Relaxed point defects in SnSi9 (Cc)

Each is one defect in a periodic cell, named by the atoms that it adds and removes. Nearby atoms may have rearranged, and its site needn't be the most stable one. Unless it was free, the lattice is the bulk crystal's, which may come from another functional.

One Sn vacancy (Si54Sn5, charge +2), relaxed in r2SCAN:
59
Lattice="9.0554 0 6.402 1.1353 9.8127 -6.4094 -1.1353 9.8127 6.4094" pbc="T T T"
Si 1.269 7.809 -4.06
Si 1.118 11.74 -3.76
Si 2.288 9.763 -3.228
Si 5.797 11.796 -0.868
Si 2.205 13.869 -0.875
Si 2.279 5.887 -0.832
Si 2.219 9.649 -0.842
Si 5.71 7.88 -0.664
Si 3.323 3.941 0.008
Si 0.032 5.906 0.01
Si 3.441 7.804 -0.014
Si 0.01 9.813 -0.014
Si 6.85 9.871 0.009
Sn 3.388 11.768 0.021
Si 0.008 13.783 -0.025
Si 3.43 15.687 -0.018
Si 0.04 17.596 0.016
Si 3.538 7.82 2.334
Si -0.047 9.972 2.344
Si 3.33 15.537 2.333
Si 3.359 0.161 2.371
Si 3.39 3.946 2.391
Si -0.072 5.746 2.351
Si 6.734 5.727 2.371
Si 6.722 9.963 2.36
Si -0.016 13.763 2.366
Si 6.753 13.782 2.382
Si 3.366 11.741 2.585
Si 7.881 11.85 3.131
Si 4.531 2.032 3.194
Si 1.14 3.916 3.161
Si 7.947 3.862 3.195
Si 4.533 5.853 3.197
Sn 7.919 7.848 3.19
Sn 1.135 7.854 3.19
Si 4.507 9.783 3.211
Si 1.069 11.845 3.219
Si 4.501 13.703 3.204
Si 1.133 15.656 3.187
Si 7.916 15.675 3.193
Sn 4.523 17.648 3.197
Si 7.882 4.109 5.521
Si 8.09 11.795 5.498
Si 4.423 13.861 5.544
Si 4.555 5.861 5.59
Si 4.438 9.667 5.568
Si 1.155 11.793 5.564
Si 7.865 15.676 5.575
Si 7.925 19.458 5.571
Si 1.156 7.842 5.736
Si 7.874 7.874 5.726
Si 5.703 3.922 6.41
Si 5.635 7.794 6.429
Si 2.191 9.842 6.426
Sn 5.659 11.771 6.378
Si 5.631 15.707 6.426
Si 5.796 7.84 8.779
Si 5.652 11.745 8.935
Si 6.819 9.823 9.626

One Sn vacancy (Si54Sn5, charge -2), relaxed in r2SCAN:
59
Lattice="9.0554 0 6.402 1.1353 9.8127 -6.4094 -1.1353 9.8127 6.4094" pbc="T T T"
Si 1.328 11.744 -4.269
Si 1.305 7.837 -4.083
Si 2.292 9.828 -3.236
Si 2.24 9.671 -0.861
Si 2.226 13.856 -0.888
Si 2.288 5.911 -0.807
Si 5.847 11.796 -0.846
Si 5.771 7.917 -0.655
Si 1.108 1.968 -0.448
Si 3.106 3.828 0.002
Si 0.009 5.922 -0.025
Si 3.471 7.83 -0.02
Si 0.02 9.834 -0.018
Si 7.008 9.894 -0.025
Si 0.017 13.765 -0.031
Si 3.464 15.66 -0.016
Si 0.02 17.59 -0.028
Sn 3.4 11.77 0.089
Si -0.031 5.728 2.335
Si 3.556 7.849 2.337
Si -0.054 10.002 2.345
Si 6.776 10.014 2.341
Si 3.355 15.52 2.342
Si 3.369 0.142 2.363
Si 3.393 3.973 2.376
Si 6.75 5.726 2.353
Si -0.02 13.748 2.366
Si 6.808 13.719 2.366
Si 3.23 11.744 2.689
Si 8.098 11.842 3.052
Si 4.537 2.038 3.194
Si 1.153 3.857 3.164
Si 7.953 3.889 3.209
Si 4.553 5.866 3.194
Sn 1.136 7.865 3.203
Sn 7.938 7.862 3.177
Si 4.518 9.829 3.222
Si 4.509 13.663 3.224
Si 7.937 15.649 3.171
Si 1.135 15.66 3.189
Sn 4.551 17.644 3.199
Si 0.9 11.852 3.467
Si 8.111 11.795 5.438
Si 8.239 3.838 5.562
Si 4.626 5.816 5.594
Si 4.314 9.7 5.59
Si 4.299 13.829 5.573
Si 7.884 15.661 5.575
Si 7.886 7.893 5.733
Si 1.17 7.816 5.771
Si 5.875 3.888 6.375
Si 5.605 7.823 6.405
Si 1.972 9.946 6.419
Sn 5.661 11.772 6.359
Si 5.599 15.674 6.401
Si 5.817 7.826 8.752
Si 5.677 11.742 8.939
Si 6.823 9.786 9.631
Si 7.118 9.891 11.996

One Sn vacancy (Si54Sn5, charge -4), loosely relaxed in r2SCAN:
59
Lattice="9.0554 0 6.402 1.1353 9.8127 -6.4094 -1.1353 9.8127 6.4094" pbc="T T T"
Si 1.144 11.739 -4.455
Si 1.298 7.838 -4.079
Si 2.199 9.891 -3.283
Si 2.212 9.652 -0.89
Si 2.199 13.871 -0.919
Si 2.23 5.848 -0.797
Si 5.836 11.797 -0.85
Si 5.679 7.902 -0.64
Si 3.302 3.861 -0.038
Si 3.391 7.777 -0.02
Si 0.007 9.841 0.005
Si 6.923 9.839 -0.026
Sn 3.403 11.769 0.003
Si 0.006 13.765 -0.01
Si 3.38 15.721 -0.024
Si -0.04 5.719 2.337
Si 3.529 7.826 2.34
Si 6.756 10.008 2.345
Si 3.33 15.542 2.342
Si 3.318 0.166 2.35
Si 3.349 3.943 2.368
Si 6.753 5.704 2.365
Si -0.069 10.017 2.384
Si -0.034 13.726 2.409
Si 6.79 13.728 2.367
Si 3.34 11.748 2.582
Si 1.067 3.784 3.114
Si 8.061 11.844 3.105
Si 4.528 2.032 3.198
Si 4.53 5.838 3.192
Sn 1.108 7.864 3.214
Sn 7.931 7.858 3.19
Si 4.537 9.799 3.211
Si 4.529 13.699 3.208
Si 1.113 15.653 3.2
Si 7.929 15.657 3.178
Sn 4.531 17.676 3.204
Si 7.933 3.884 3.324
Si 1.094 11.846 3.353
Si 8.077 11.799 5.477
Si 4.529 5.833 5.601
Si 4.434 9.642 5.586
Si 4.42 13.88 5.566
Si 7.919 15.694 5.59
Si 8.125 0.141 5.734
Si 8.103 3.766 5.715
Si 1.11 7.889 5.78
Si 7.933 7.859 5.753
Si 0.719 11.793 5.752
Si 5.781 3.949 6.369
Si 9.014 5.852 6.381
Si 5.662 7.773 6.405
Si 2.17 9.926 6.379
Sn 5.666 11.767 6.407
Si 5.65 15.72 6.406
Si 9.023 17.652 6.384
Si 5.819 7.851 8.765
Si 5.677 11.746 8.984
Si 6.806 9.8 9.738

One Sn vacancy (Si54Sn5, charge +1, atomic moments summing to 0.4 μB), loosely relaxed in r2SCAN:
59
Lattice="9.0554 0 6.402 1.1353 9.8127 -6.4094 -1.1353 9.8127 6.4094" pbc="T T T"
Si 1.281 7.822 -4.053
Si 1.135 11.733 -3.911
Si 2.275 9.79 -3.211
Si 5.798 11.799 -0.861
Si 2.207 13.87 -0.88
Si 2.278 5.896 -0.824
Si 2.221 9.652 -0.844
Si 5.724 7.891 -0.663
Si 3.286 3.923 0.002
Si 0.025 5.886 0.01
Si 3.449 7.816 -0.007
Si 0.009 9.81 -0.015
Si 6.881 9.886 0.015
Sn 3.385 11.771 0.028
Si 0.009 13.787 -0.025
Si 3.438 15.676 -0.012
Si 0.039 17.61 0.019
Si 3.544 7.824 2.338
Si -0.049 9.97 2.336
Si 3.337 15.536 2.338
Si 3.346 0.161 2.375
Si 3.373 3.948 2.392
Si -0.059 5.736 2.355
Si 6.734 5.727 2.37
Si 6.735 9.983 2.372
Si -0.017 13.767 2.359
Si 6.77 13.761 2.391
Si 3.36 11.743 2.589
Si 4.526 2.034 3.197
Si 1.127 3.885 3.174
Si 7.947 3.864 3.192
Si 4.533 5.85 3.197
Sn 7.922 7.85 3.188
Sn 1.136 7.853 3.19
Si 4.512 9.789 3.216
Si 1.069 11.846 3.211
Si 7.929 11.849 3.163
Si 4.51 13.7 3.21
Si 1.135 15.658 3.191
Si 7.922 15.672 3.19
Sn 4.523 17.654 3.196
Si 7.968 3.997 5.532
Si 8.071 11.797 5.507
Si 4.571 5.848 5.592
Si 4.41 9.683 5.573
Si 0.992 11.799 5.563
Si 4.398 13.849 5.551
Si 7.864 15.684 5.574
Si 1.158 7.836 5.738
Si 7.87 7.865 5.726
Si 5.746 3.908 6.412
Si 5.624 7.801 6.428
Si 2.149 9.865 6.422
Sn 5.659 11.772 6.386
Si 5.622 15.701 6.425
Si 5.795 7.837 8.777
Si 5.643 11.748 8.934
Si 6.816 9.823 9.617
Si 6.848 9.718 11.978

One Sn vacancy (Si54Sn5, charge -1, atomic moments summing to 0.4 μB), loosely relaxed in r2SCAN:
59
Lattice="9.0554 0 6.402 1.1353 9.8127 -6.4094 -1.1353 9.8127 6.4094" pbc="T T T"
Si 1.329 11.745 -4.265
Si 1.3 7.835 -4.075
Si 2.288 9.824 -3.231
Si 2.235 9.662 -0.862
Si 2.221 13.862 -0.885
Si 2.276 5.901 -0.82
Si 5.836 11.796 -0.837
Si 5.774 7.913 -0.666
Si 1.075 1.972 -0.445
Si 3.141 3.838 0.021
Si 0.016 5.91 -0.014
Si 3.483 7.823 -0.017
Si 0.022 9.826 -0.022
Si 7.004 9.899 -0.016
Si 0.019 13.77 -0.031
Si 3.473 15.666 -0.017
Si 0.028 17.597 -0.015
Sn 3.394 11.769 0.094
Si -0.036 5.727 2.342
Si 3.555 7.849 2.335
Si -0.05 10.003 2.335
Si 6.773 10.016 2.345
Si 3.353 15.519 2.336
Si 3.366 0.154 2.383
Si 3.388 3.964 2.395
Si 6.751 5.73 2.359
Si -0.019 13.744 2.361
Si 6.806 13.72 2.368
Si 3.226 11.746 2.691
Si 8.1 11.843 3.045
Si 4.545 2.039 3.207
Si 1.148 3.859 3.172
Si 7.955 3.884 3.197
Si 4.554 5.868 3.189
Sn 1.135 7.867 3.188
Sn 7.936 7.866 3.175
Si 4.518 9.83 3.218
Si 4.511 13.664 3.22
Si 7.936 15.648 3.175
Si 1.137 15.653 3.182
Sn 4.548 17.64 3.19
Si 0.899 11.849 3.466
Si 8.119 11.795 5.429
Si 8.206 3.849 5.55
Si 4.625 5.823 5.588
Si 4.33 9.706 5.583
Si 4.311 13.823 5.567
Si 7.879 15.667 5.573
Si 7.883 7.884 5.726
Si 1.16 7.829 5.75
Si 5.866 3.887 6.383
Si 5.613 7.823 6.411
Si 2.013 9.939 6.442
Sn 5.679 11.772 6.352
Si 5.605 15.674 6.41
Si 5.815 7.825 8.759
Si 5.675 11.743 8.929
Si 6.828 9.794 9.617
Si 7.093 9.878 11.984

One Sn vacancy (Si54Sn5, charge -3, atomic moments summing to 0.4 μB), loosely relaxed in r2SCAN:
59
Lattice="9.0554 0 6.402 1.1353 9.8127 -6.4094 -1.1353 9.8127 6.4094" pbc="T T T"
Si 1.209 11.734 -4.332
Si 1.293 7.837 -4.076
Si 2.227 9.864 -3.247
Si 2.225 9.661 -0.869
Si 2.21 13.872 -0.903
Si 2.253 5.89 -0.804
Si 5.843 11.793 -0.846
Si 5.728 7.913 -0.645
Si 3.211 3.857 -0.018
Si 3.434 7.807 -0.016
Si 0.009 9.835 -0.004
Si 6.973 9.866 -0.02
Sn 3.402 11.776 0.036
Si 0.007 13.765 -0.022
Si 3.426 15.693 -0.017
Si -0.044 5.724 2.336
Si 3.542 7.836 2.34
Si 6.768 10.007 2.35
Si 3.341 15.53 2.344
Si 3.329 0.161 2.366
Si 3.355 3.95 2.382
Si 6.743 5.708 2.361
Si -0.069 9.996 2.364
Si -0.032 13.747 2.381
Si 6.803 13.723 2.37
Si 3.299 11.746 2.618
Si 1.088 3.811 3.145
Si 8.071 11.841 3.099
Si 4.532 2.035 3.198
Si 4.532 5.847 3.194
Sn 1.122 7.857 3.205
Sn 7.926 7.851 3.188
Si 4.529 9.813 3.211
Si 4.523 13.68 3.208
Si 1.123 15.661 3.195
Si 7.926 15.656 3.178
Sn 4.532 17.662 3.201
Si 7.941 3.887 3.273
Si 1.019 11.85 3.357
Si 8.089 11.795 5.465
Si 8.195 3.806 5.64
Si 4.586 5.815 5.602
Si 4.37 9.682 5.584
Si 4.362 13.848 5.562
Si 7.892 15.674 5.586
Si 7.894 7.882 5.746
Si 1.127 7.848 5.77
Si 0.523 11.807 5.76
Si 5.844 3.91 6.375
Si 9.031 5.898 6.379
Si 5.617 7.804 6.408
Si 2.065 9.933 6.401
Sn 5.667 11.77 6.39
Si 5.615 15.691 6.404
Si 9.037 17.612 6.384
Si 5.81 7.841 8.76
Si 5.676 11.742 8.965
Si 6.808 9.789 9.696
Si 7.065 9.922 12.079

One Si vacancy (Si53Sn6, charge +2), loosely relaxed in r2SCAN:
59
Lattice="9.0554 0 6.402 1.1353 9.8127 -6.4094 -1.1353 9.8127 6.4094" pbc="T T T"
Si 1.261 7.824 -4.091
Si 1.084 11.845 -3.821
Si 2.285 9.894 -3.689
Si 5.638 11.719 -0.86
Si 2.24 5.968 -0.813
Si 2.221 13.74 -0.837
Si 5.677 7.892 -0.668
Sn 3.08 11.225 -0.066
Sn 0.018 1.946 -0.012
Si 3.432 4.012 0.009
Si 6.792 9.838 0.009
Si 0 13.791 0.03
Si 3.431 15.653 0.005
Si 0.006 17.594 -0.033
Si 3.458 7.873 0.058
Si -0.001 9.964 0.105
Si 3.443 0.182 2.304
Si 3.345 15.54 2.343
Si 3.395 3.976 2.391
Si 6.746 5.746 2.356
Si -0.063 5.768 2.378
Si 3.557 7.848 2.381
Si -0.052 10.028 2.441
Si 6.738 9.986 2.369
Si -0.014 13.794 2.425
Si 6.753 13.766 2.386
Si 3.352 11.687 2.497
Si 4.503 13.668 3.147
Si 4.523 2.058 3.208
Si 1.152 3.932 3.218
Si 7.931 3.907 3.224
Si 4.547 5.858 3.21
Sn 1.138 7.876 3.208
Sn 7.93 7.879 3.212
Si 4.549 9.799 3.234
Si 1.132 11.886 3.244
Si 7.884 11.859 3.212
Si 1.155 15.7 3.206
Si 7.914 15.665 3.192
Sn 4.534 17.647 3.195
Si 4.477 13.878 5.512
Si 7.813 4.065 5.575
Si 4.556 5.868 5.6
Si 4.535 9.637 5.57
Si 1.296 11.833 5.568
Si 8.067 11.854 5.555
Si 7.907 15.693 5.579
Si 7.869 19.465 5.577
Si 1.133 7.83 5.746
Si 8.036 7.935 5.766
Si 5.57 3.895 6.409
Si 9.042 5.909 6.434
Si 5.729 7.796 6.421
Si 2.305 9.807 6.363
Sn 5.645 11.765 6.448
Si 5.656 15.699 6.405
Si 5.813 7.836 8.756
Si 5.66 11.769 8.992
Si 6.771 9.798 9.638

One Si vacancy (Si53Sn6, charge -2), loosely relaxed in r2SCAN:
59
Lattice="9.0554 0 6.402 1.1353 9.8127 -6.4094 -1.1353 9.8127 6.4094" pbc="T T T"
Si 1.347 7.955 -3.98
Si 1.141 11.789 -3.899
Si 2.369 9.958 -3.096
Si 2.248 6.021 -0.788
Si 5.569 11.672 -0.849
Si 2.253 13.612 -0.843
Si 5.698 7.855 -0.637
Sn 2.895 10.777 -0.351
Sn 0.013 2.013 -0.028
Si 3.397 4.055 -0.005
Si 6.815 9.839 -0.001
Si 0.027 13.798 -0.009
Si 3.4 15.609 -0.012
Si 3.468 8.009 0.064
Si 0.127 10.009 0.073
Si 0.029 17.641 0.057
Si 3.366 0.19 2.315
Si 6.754 5.749 2.336
Si 3.335 11.631 2.322
Si 3.346 15.532 2.344
Si 3.383 3.964 2.397
Si -0.055 5.771 2.355
Si 3.585 7.82 2.38
Si -0.082 10.032 2.413
Si 6.752 9.992 2.374
Si 0.002 13.804 2.404
Si 6.761 13.757 2.384
Si 4.475 13.613 3.107
Si 4.531 2.039 3.21
Si 1.121 3.927 3.21
Si 7.935 3.917 3.203
Si 4.553 5.846 3.226
Sn 1.145 7.891 3.198
Sn 7.961 7.879 3.22
Si 4.533 9.81 3.224
Si 1.158 11.879 3.211
Si 7.94 11.864 3.21
Si 1.143 15.731 3.216
Si 7.925 15.683 3.197
Sn 4.52 17.673 3.204
Si 7.81 4.096 5.547
Si 1.293 11.85 5.544
Si 4.444 13.871 5.49
Si 4.535 5.85 5.619
Si 4.495 9.648 5.578
Si 8.022 11.846 5.571
Si 7.942 15.714 5.611
Si 7.895 19.491 5.592
Si 1.137 7.818 5.752
Si 8.018 8.001 5.786
Si 5.558 3.865 6.388
Si 9.033 5.968 6.407
Si 5.717 7.803 6.411
Si 2.286 9.824 6.386
Sn 5.623 11.791 6.424
Si 5.68 15.692 6.376
Si 5.798 7.846 8.759
Si 5.648 11.773 8.979
Si 6.778 9.811 9.647

One Si vacancy (Si53Sn6, charge -4), loosely relaxed in r2SCAN:
59
Lattice="9.0554 0 6.402 1.1353 9.8127 -6.4094 -1.1353 9.8127 6.4094" pbc="T T T"
Si 1.336 7.923 -4.023
Si 1.173 11.7 -3.831
Si 2.296 9.818 -2.876
Si 2.281 5.968 -0.789
Si 5.655 11.783 -0.817
Si 2.265 13.8 -0.835
Si 5.583 7.87 -0.603
Sn 3.069 11.283 -0.235
Si 3.273 8.039 -0.067
Si 0.325 9.852 -0.07
Sn 0.001 1.976 0.023
Si 3.382 4.004 -0.018
Si 0.003 5.956 -0.02
Si 6.769 9.84 -0.008
Si 0.031 13.762 -0.024
Si 3.368 15.699 -0.011
Si 0.002 17.603 0.034
Si -0.045 5.746 2.336
Si 6.744 5.741 2.346
Si 3.563 7.816 2.261
Si -0.049 9.993 2.292
Si 3.337 15.549 2.349
Si 3.269 0.177 2.393
Si 3.378 3.951 2.397
Si 6.752 9.98 2.371
Si 3.387 11.719 2.392
Si 0.004 13.77 2.388
Si 6.781 13.753 2.388
Si 4.516 2.022 3.227
Si 1.117 3.9 3.222
Si 7.931 3.893 3.199
Si 4.526 5.866 3.206
Sn 1.156 7.879 3.19
Sn 7.962 7.858 3.228
Si 4.516 9.794 3.183
Si 1.157 11.839 3.186
Si 7.955 11.85 3.219
Si 4.502 13.664 3.162
Si 1.125 15.702 3.212
Si 7.934 15.671 3.188
Sn 4.512 17.686 3.234
Si 1.276 11.815 5.538
Si 4.455 13.889 5.527
Si 7.858 4.099 5.552
Si 4.501 5.852 5.612
Si 4.477 9.644 5.564
Si 8.102 11.746 5.576
Si 7.924 15.676 5.6
Si 7.866 19.468 5.575
Si 1.122 7.88 5.754
Si 7.971 7.971 5.792
Si 5.627 3.921 6.391
Si 5.681 7.772 6.392
Si 2.27 9.843 6.436
Sn 5.674 11.778 6.395
Si 5.654 15.736 6.389
Si 5.786 7.835 8.75
Si 5.637 11.746 8.961
Si 6.817 9.798 9.613

One Si vacancy (Si53Sn6, charge +1, atomic moments summing to 0.4 μB), loosely relaxed in r2SCAN:
59
Lattice="9.0554 0 6.402 1.1353 9.8127 -6.4094 -1.1353 9.8127 6.4094" pbc="T T T"
Si 1.313 7.896 -4.013
Si 1.12 11.8 -3.884
Si 2.34 9.906 -3.243
Si 5.628 11.717 -0.871
Si 2.227 13.719 -0.858
Si 2.24 5.967 -0.814
Si 5.678 7.894 -0.676
Sn 3.003 11.071 -0.204
Sn 0.006 1.984 -0.017
Si 3.431 4.01 0.002
Si 6.791 9.843 0.013
Si 0.008 13.792 0.024
Si 3.418 15.644 0.004
Si 0.013 17.627 0.036
Si 3.455 7.883 0.061
Si 0.026 9.973 0.102
Si 3.398 0.184 2.32
Si 6.741 5.751 2.333
Si 3.345 15.538 2.347
Si 3.391 3.967 2.387
Si -0.061 5.761 2.368
Si 3.559 7.842 2.384
Si -0.056 10.026 2.438
Si 6.749 9.989 2.378
Si 3.343 11.663 2.41
Si -0.012 13.795 2.419
Si 6.765 13.762 2.383
Si 4.498 13.643 3.116
Si 4.526 2.044 3.197
Si 1.137 3.909 3.2
Si 7.924 3.919 3.207
Si 4.546 5.85 3.207
Sn 1.134 7.872 3.21
Sn 7.947 7.87 3.203
Si 4.546 9.803 3.223
Si 1.144 11.884 3.226
Si 7.925 11.863 3.199
Si 1.143 15.708 3.205
Si 7.92 15.674 3.196
Sn 4.532 17.665 3.184
Si 7.809 4.069 5.55
Si 8.064 11.856 5.546
Si 4.472 13.871 5.489
Si 4.546 5.874 5.599
Si 4.51 9.65 5.569
Si 1.286 11.836 5.555
Si 7.927 15.72 5.594
Si 7.878 19.486 5.585
Si 1.125 7.836 5.751
Si 8.032 7.95 5.759
Si 5.564 3.899 6.399
Si 9.031 5.915 6.421
Si 5.725 7.808 6.412
Si 2.289 9.816 6.389
Sn 5.648 11.769 6.438
Si 5.659 15.698 6.384
Si 5.812 7.838 8.75
Si 5.664 11.769 8.986
Si 6.771 9.796 9.642

One Si vacancy (Si53Sn6, charge -1, atomic moments summing to 0.4 μB), relaxed in r2SCAN:
59
Lattice="9.0554 0 6.402 1.1353 9.8127 -6.4094 -1.1353 9.8127 6.4094" pbc="T T T"
Si 1.347 7.956 -3.972
Si 1.143 11.785 -3.902
Si 2.373 9.959 -3.094
Si 5.577 11.698 -0.872
Si 2.261 13.662 -0.858
Si 2.25 5.996 -0.794
Si 5.685 7.871 -0.654
Sn 2.89 10.783 -0.355
Sn 0.011 2.007 -0.028
Si 3.414 4.036 -0.006
Si 6.787 9.846 0.007
Si 0.033 13.786 0.008
Si 3.403 15.632 -0.007
Si 3.452 7.961 0.073
Si 0.1 9.989 0.098
Si 0.018 17.647 0.067
Si 3.365 0.188 2.31
Si 6.751 5.753 2.333
Si 3.331 11.631 2.32
Si 3.346 15.533 2.345
Si 3.392 3.967 2.388
Si -0.058 5.769 2.363
Si 3.576 7.826 2.393
Si -0.075 10.032 2.434
Si 6.748 9.993 2.379
Si 0.003 13.805 2.414
Si 6.76 13.757 2.387
Si 4.477 13.612 3.101
Si 4.528 2.038 3.192
Si 1.132 3.918 3.196
Si 7.932 3.921 3.203
Si 4.554 5.848 3.222
Sn 1.139 7.886 3.205
Sn 7.961 7.879 3.214
Si 4.534 9.814 3.224
Si 1.16 11.883 3.215
Si 7.944 11.864 3.202
Si 1.143 15.731 3.215
Si 7.923 15.679 3.202
Sn 4.519 17.674 3.192
Si 7.808 4.087 5.545
Si 1.293 11.845 5.545
Si 4.458 13.867 5.483
Si 4.542 5.864 5.614
Si 4.502 9.654 5.576
Si 8.048 11.844 5.562
Si 7.948 15.717 5.613
Si 7.877 19.498 5.594
Si 1.123 7.836 5.752
Si 8.023 7.982 5.78
Si 5.558 3.878 6.393
Si 9.032 5.947 6.414
Si 5.721 7.81 6.415
Si 2.289 9.823 6.386
Sn 5.642 11.784 6.428
Si 5.673 15.695 6.376
Si 5.801 7.843 8.76
Si 5.657 11.774 8.983
Si 6.773 9.805 9.648

One Si vacancy (Si53Sn6, charge -3, atomic moments summing to 0.4 μB), relaxed in r2SCAN:
59
Lattice="9.0554 0 6.402 1.1353 9.8127 -6.4094 -1.1353 9.8127 6.4094" pbc="T T T"
Si 1.337 7.944 -4.009
Si 1.152 11.776 -3.889
Si 2.342 9.919 -3.086
Si 2.268 6.016 -0.783
Si 5.561 11.716 -0.813
Si 2.288 13.649 -0.828
Si 5.688 7.868 -0.632
Sn 2.885 10.765 -0.362
Sn 0.011 2.016 -0.023
Si 3.398 4.044 -0.007
Si 6.801 9.859 -0.002
Si 0.129 9.954 0.048
Si 0.048 13.787 -0.014
Si 3.375 15.633 -0.022
Si 0.021 17.63 0.042
Si 3.448 7.985 0.054
Si 3.347 0.196 2.335
Si -0.048 5.765 2.348
Si 6.752 5.751 2.338
Si 3.361 11.654 2.303
Si 3.346 15.534 2.339
Si 3.381 3.96 2.401
Si 3.585 7.821 2.371
Si -0.077 10.028 2.392
Si 6.75 9.992 2.373
Si 0.007 13.799 2.399
Si 6.768 13.755 2.383
Si 4.481 13.619 3.12
Si 4.526 2.041 3.236
Si 1.123 3.926 3.228
Si 7.938 3.918 3.201
Si 4.547 5.847 3.233
Sn 1.146 7.892 3.201
Sn 7.959 7.879 3.224
Si 4.529 9.819 3.217
Si 1.174 11.874 3.195
Si 7.947 11.862 3.213
Si 1.143 15.731 3.216
Si 7.929 15.678 3.193
Sn 4.514 17.677 3.208
Si 7.83 4.116 5.544
Si 1.292 11.849 5.535
Si 4.448 13.883 5.496
Si 4.516 5.839 5.629
Si 4.493 9.648 5.577
Si 8.043 11.826 5.576
Si 7.945 15.696 5.606
Si 7.884 19.492 5.592
Si 1.136 7.847 5.76
Si 7.98 7.986 5.79
Si 5.588 3.873 6.388
Si 9.048 5.977 6.397
Si 5.69 7.783 6.412
Si 2.286 9.84 6.401
Sn 5.637 11.793 6.418
Si 5.679 15.706 6.377
Si 5.795 7.844 8.762
Si 5.64 11.774 8.979
Si 6.785 9.814 9.644

One interstitial Sn atom (Si54Sn7, charge +2), loosely relaxed in r2SCAN:
61
Lattice="9.0554 0 6.402 1.1353 9.8127 -6.4094 -1.1353 9.8127 6.4094" pbc="T T T"
Si 1.266 7.775 -4.076
Si 1.102 11.756 -4.035
Si 2.295 9.775 -3.365
Si 1.28 11.772 -1.651
Si 5.894 11.766 -0.879
Si 2.258 5.774 -0.794
Si 2.231 13.924 -0.829
Si 5.746 7.804 -0.654
Sn 2.286 9.458 -0.744
Si 3.412 3.893 -0.002
Si 0.024 5.903 0.016
Si 6.81 9.787 0.02
Si 0.006 13.765 0.046
Si 3.433 15.75 0.045
Si 0.018 17.546 0.001
Si 3.581 7.477 0.13
Sn 3.563 11.846 0.109
Si 3.405 0.135 2.338
Si 6.749 5.705 2.349
Si 3.42 3.908 2.389
Si -0.071 5.73 2.354
Si 3.574 7.754 2.431
Si 6.75 9.927 2.37
Si -0.002 13.745 2.435
Si 6.776 13.74 2.385
Si 3.345 15.498 2.375
Si -0.068 9.942 2.451
Si 3.392 11.722 2.64
Si 4.552 1.999 3.203
Si 1.159 3.906 3.165
Si 7.936 3.877 3.19
Si 4.561 5.79 3.246
Sn 1.149 7.816 3.225
Sn 7.932 7.813 3.218
Si 4.552 9.752 3.22
Si 1.132 11.819 3.216
Si 7.898 11.82 3.178
Si 4.544 13.678 3.238
Si 1.153 15.644 3.222
Si 7.923 15.636 3.196
Sn 4.529 17.621 3.211
Si 7.88 4.095 5.529
Si 1.324 11.742 5.547
Si 4.531 5.798 5.621
Si 4.502 9.587 5.57
Si 8.008 11.783 5.574
Si 4.478 13.882 5.567
Si 7.94 15.641 5.584
Si 7.868 19.398 5.581
Si 1.134 7.848 5.775
Si 7.892 7.819 5.763
Sn 9.06 1.943 6.231
Si 5.701 3.922 6.411
Si 5.653 7.714 6.417
Si 2.299 9.784 6.397
Sn 5.585 11.745 6.436
Si 5.719 15.677 6.419
Si 8.912 9.779 6.523
Si 5.794 7.791 8.753
Si 5.677 11.716 8.982
Si 6.779 9.744 9.64

One interstitial Sn atom (Si54Sn7, charge -2), loosely relaxed in r2SCAN:
61
Lattice="9.0554 0 6.402 1.1353 9.8127 -6.4094 -1.1353 9.8127 6.4094" pbc="T T T"
Si 1.265 7.855 -4.127
Si 1.139 11.754 -3.807
Si 2.268 9.789 -3.21
Si 2.239 5.952 -0.888
Si 2.251 9.674 -0.853
Si 5.864 11.737 -0.745
Si 2.163 13.922 -0.729
Si 5.684 7.892 -0.634
Si 0.011 9.816 -0.054
Si 0.033 5.907 0.017
Si 3.427 7.801 0.032
Sn 3.41 11.793 0.01
Si 3.407 15.77 0.046
Si 0.035 17.642 -0.042
Sn 0.028 2.013 0.055
Si 6.853 9.801 0.084
Sn 4.049 4.833 0.919
Si 6.629 5.662 2.301
Si -0.074 9.947 2.28
Si 6.878 13.762 2.328
Si 3.356 0.167 2.391
Si -0.012 5.74 2.365
Si 3.568 7.818 2.398
Si 6.771 9.956 2.433
Si -0.038 13.754 2.412
Si 3.348 15.556 2.358
Si 3.391 11.759 2.564
Si 4.624 13.71 3.043
Si 3.336 3.9 3.085
Si 1.093 11.787 3.138
Si 1.124 15.704 3.145
Si 7.908 3.916 3.197
Sn 7.904 7.774 3.194
Sn 1.145 7.877 3.202
Si 4.537 9.807 3.241
Si 7.933 11.843 3.214
Si 7.971 15.682 3.193
Sn 4.542 17.671 3.226
Si 4.556 1.953 3.356
Si 1.045 3.901 3.37
Si 4.54 5.93 3.458
Si 2.221 13.681 4.945
Si 4.571 13.871 5.354
Si 7.894 4.096 5.529
Si 1.237 11.675 5.469
Si 4.523 9.645 5.6
Si 8.061 11.805 5.561
Si 7.941 15.729 5.569
Si 7.911 19.509 5.588
Si 7.949 7.852 5.742
Si 4.56 5.925 5.792
Si 1.161 7.902 5.759
Si 5.724 3.949 6.401
Si 2.319 9.827 6.439
Sn 5.636 11.8 6.419
Si 5.67 15.723 6.36
Si 5.719 7.83 6.504
Si 9.01 13.795 6.455
Si 5.832 7.863 8.831
Si 5.634 11.779 8.974
Si 6.796 9.837 9.641
